Relaxed structures from a DFT study of a single Cu adatom on Cu(100) with Si in a quarter of its top layer

They can include metastable forms and reference structures, such as a clean host or a free molecule. Learned potentials proposed many of the starting structures, and made any amorphous part.

A clean slab (Cu76Si4), relaxed in r2SCAN+rVV10 with the first 32 atoms held:
80
Lattice="10.0709 0 0 0 10.0709 0 0 0 22.6" pbc="T T F"
Cu 0 0 2
Cu 2.518 0 2
Cu 5.035 0 2
Cu 7.553 0 2
Cu 0 2.518 2
Cu 2.518 2.518 2
Cu 5.035 2.518 2
Cu 7.553 2.518 2
Cu 0 5.035 2
Cu 2.518 5.035 2
Cu 5.035 5.035 2
Cu 7.553 5.035 2
Cu 0 7.553 2
Cu 2.518 7.553 2
Cu 5.035 7.553 2
Cu 7.553 7.553 2
Cu 1.259 1.259 3.78
Cu 3.776 1.259 3.78
Cu 6.294 1.259 3.78
Cu 8.812 1.259 3.78
Cu 1.259 3.776 3.78
Cu 3.776 3.776 3.78
Cu 6.294 3.776 3.78
Cu 8.812 3.776 3.78
Cu 1.259 6.294 3.78
Cu 3.776 6.294 3.78
Cu 6.294 6.294 3.78
Cu 8.812 6.294 3.78
Cu 1.259 8.812 3.78
Cu 3.776 8.812 3.78
Cu 6.294 8.812 3.78
Cu 8.812 8.812 3.78
Cu 0 0 5.566
Cu 2.518 0 5.566
Cu 5.035 0 5.566
Cu 7.553 0 5.566
Cu 0 2.518 5.566
Cu 2.518 2.518 5.58
Cu 5.035 2.518 5.566
Cu 7.553 2.518 5.58
Cu 0 5.035 5.566
Cu 2.518 5.035 5.566
Cu 5.035 5.035 5.566
Cu 7.553 5.035 5.566
Cu 0 7.553 5.566
Cu 2.518 7.553 5.58
Cu 5.035 7.553 5.566
Cu 7.553 7.553 5.58
Cu 1.254 1.254 7.366
Cu 3.782 1.254 7.366
Cu 6.289 1.254 7.366
Cu 8.817 1.254 7.366
Cu 1.254 3.782 7.366
Cu 3.782 3.782 7.366
Cu 6.289 3.782 7.366
Cu 8.817 3.782 7.366
Cu 1.254 6.289 7.366
Cu 3.782 6.289 7.366
Cu 6.289 6.289 7.366
Cu 8.817 6.289 7.366
Cu 1.254 8.817 7.366
Cu 3.782 8.817 7.366
Cu 6.289 8.817 7.366
Cu 8.817 8.817 7.366
Si 0 0 9.104
Si 5.035 0 9.104
Cu 2.518 2.518 9.098
Cu 7.553 2.518 9.098
Si 0 5.035 9.104
Si 5.035 5.035 9.104
Cu 2.518 7.553 9.098
Cu 7.553 7.553 9.098
Cu 2.518 0 9.159
Cu 7.553 0 9.159
Cu 0 2.518 9.159
Cu 5.035 2.518 9.159
Cu 2.518 5.035 9.159
Cu 7.553 5.035 9.159
Cu 0 7.553 9.159
Cu 5.035 7.553 9.159

A clean slab (Cu76Si4), relaxed in PBEsol with the first 32 atoms held:
80
Lattice="10.08 0 0 0 10.08 0 0 0 22.6203" pbc="T T F"
Cu 0 0 2.002
Cu 2.52 0 2.002
Cu 5.04 0 2.002
Cu 7.56 0 2.002
Cu 0 2.52 2.002
Cu 2.52 2.52 2.002
Cu 5.04 2.52 2.002
Cu 7.56 2.52 2.002
Cu 0 5.04 2.002
Cu 2.52 5.04 2.002
Cu 5.04 5.04 2.002
Cu 7.56 5.04 2.002
Cu 0 7.56 2.002
Cu 2.52 7.56 2.002
Cu 5.04 7.56 2.002
Cu 7.56 7.56 2.002
Cu 1.26 1.26 3.784
Cu 3.78 1.26 3.784
Cu 6.3 1.26 3.784
Cu 8.82 1.26 3.784
Cu 1.26 3.78 3.784
Cu 3.78 3.78 3.784
Cu 6.3 3.78 3.784
Cu 8.82 3.78 3.784
Cu 1.26 6.3 3.784
Cu 3.78 6.3 3.784
Cu 6.3 6.3 3.784
Cu 8.82 6.3 3.784
Cu 1.26 8.82 3.784
Cu 3.78 8.82 3.784
Cu 6.3 8.82 3.784
Cu 8.82 8.82 3.784
Cu 0 0 5.57
Cu 2.52 0 5.569
Cu 5.04 0 5.57
Cu 7.56 0 5.569
Cu 0 2.52 5.569
Cu 2.52 2.52 5.579
Cu 5.04 2.52 5.569
Cu 7.56 2.52 5.579
Cu 0 5.04 5.57
Cu 2.52 5.04 5.569
Cu 5.04 5.04 5.57
Cu 7.56 5.04 5.569
Cu 0 7.56 5.569
Cu 2.52 7.56 5.579
Cu 5.04 7.56 5.569
Cu 7.56 7.56 5.579
Cu 1.256 1.256 7.367
Cu 3.784 1.256 7.367
Cu 6.296 1.256 7.367
Cu 8.824 1.256 7.367
Cu 1.256 3.784 7.367
Cu 3.784 3.784 7.367
Cu 6.296 3.784 7.367
Cu 8.824 3.784 7.367
Cu 1.256 6.296 7.367
Cu 3.784 6.296 7.367
Cu 6.296 6.296 7.367
Cu 8.824 6.296 7.367
Cu 1.256 8.824 7.367
Cu 3.784 8.824 7.367
Cu 6.296 8.824 7.367
Cu 8.824 8.824 7.367
Si 0 0 9.099
Si 5.04 0 9.099
Cu 2.52 2.52 9.101
Cu 7.56 2.52 9.101
Si 0 5.04 9.099
Si 5.04 5.04 9.099
Cu 2.52 7.56 9.101
Cu 7.56 7.56 9.101
Cu 2.52 0 9.156
Cu 7.56 0 9.156
Cu 0 2.52 9.156
Cu 5.04 2.52 9.156
Cu 2.52 5.04 9.156
Cu 7.56 5.04 9.156
Cu 0 7.56 9.156
Cu 5.04 7.56 9.156

A clean slab (Cu76Si4), relaxed in RPBE with the first 32 atoms held:
80
Lattice="10.3891 0 0 0 10.3891 0 0 0 23.3142" pbc="T T F"
Cu 0 0 2.063
Cu 2.597 0 2.063
Cu 5.194 0 2.063
Cu 7.792 0 2.063
Cu 0 2.597 2.063
Cu 2.597 2.597 2.063
Cu 5.194 2.597 2.063
Cu 7.792 2.597 2.063
Cu 0 5.194 2.063
Cu 2.597 5.194 2.063
Cu 5.194 5.194 2.063
Cu 7.792 5.194 2.063
Cu 0 7.792 2.063
Cu 2.597 7.792 2.063
Cu 5.194 7.792 2.063
Cu 7.792 7.792 2.063
Cu 1.299 1.299 3.9
Cu 3.896 1.299 3.9
Cu 6.493 1.299 3.9
Cu 9.09 1.299 3.9
Cu 1.299 3.896 3.9
Cu 3.896 3.896 3.9
Cu 6.493 3.896 3.9
Cu 9.09 3.896 3.9
Cu 1.299 6.493 3.9
Cu 3.896 6.493 3.9
Cu 6.493 6.493 3.9
Cu 9.09 6.493 3.9
Cu 1.299 9.09 3.9
Cu 3.896 9.09 3.9
Cu 6.493 9.09 3.9
Cu 9.09 9.09 3.9
Cu 0 0 5.74
Cu 2.597 0 5.739
Cu 5.194 0 5.74
Cu 7.792 0 5.739
Cu 0 2.597 5.739
Cu 5.194 2.597 5.739
Cu 0 5.194 5.74
Cu 2.597 5.194 5.739
Cu 5.194 5.194 5.74
Cu 7.792 5.194 5.739
Cu 0 7.792 5.739
Cu 5.194 7.792 5.739
Cu 2.597 2.597 5.756
Cu 7.792 2.597 5.756
Cu 2.597 7.792 5.756
Cu 7.792 7.792 5.756
Cu 1.292 1.292 7.597
Cu 3.903 1.292 7.597
Cu 6.486 1.292 7.597
Cu 9.097 1.292 7.597
Cu 1.292 3.903 7.597
Cu 3.903 3.903 7.597
Cu 6.486 3.903 7.597
Cu 9.097 3.903 7.597
Cu 1.292 6.486 7.597
Cu 3.903 6.486 7.597
Cu 6.486 6.486 7.597
Cu 9.097 6.486 7.597
Cu 1.292 9.097 7.597
Cu 3.903 9.097 7.597
Cu 6.486 9.097 7.597
Cu 9.097 9.097 7.597
Si 0 0 9.352
Cu 2.597 0 9.437
Si 5.194 0 9.352
Cu 7.792 0 9.437
Cu 0 2.597 9.437
Cu 2.597 2.597 9.376
Cu 5.194 2.597 9.437
Cu 7.792 2.597 9.376
Si 0 5.194 9.352
Cu 2.597 5.194 9.437
Si 5.194 5.194 9.352
Cu 7.792 5.194 9.437
Cu 0 7.792 9.437
Cu 2.597 7.792 9.376
Cu 5.194 7.792 9.437
Cu 7.792 7.792 9.376
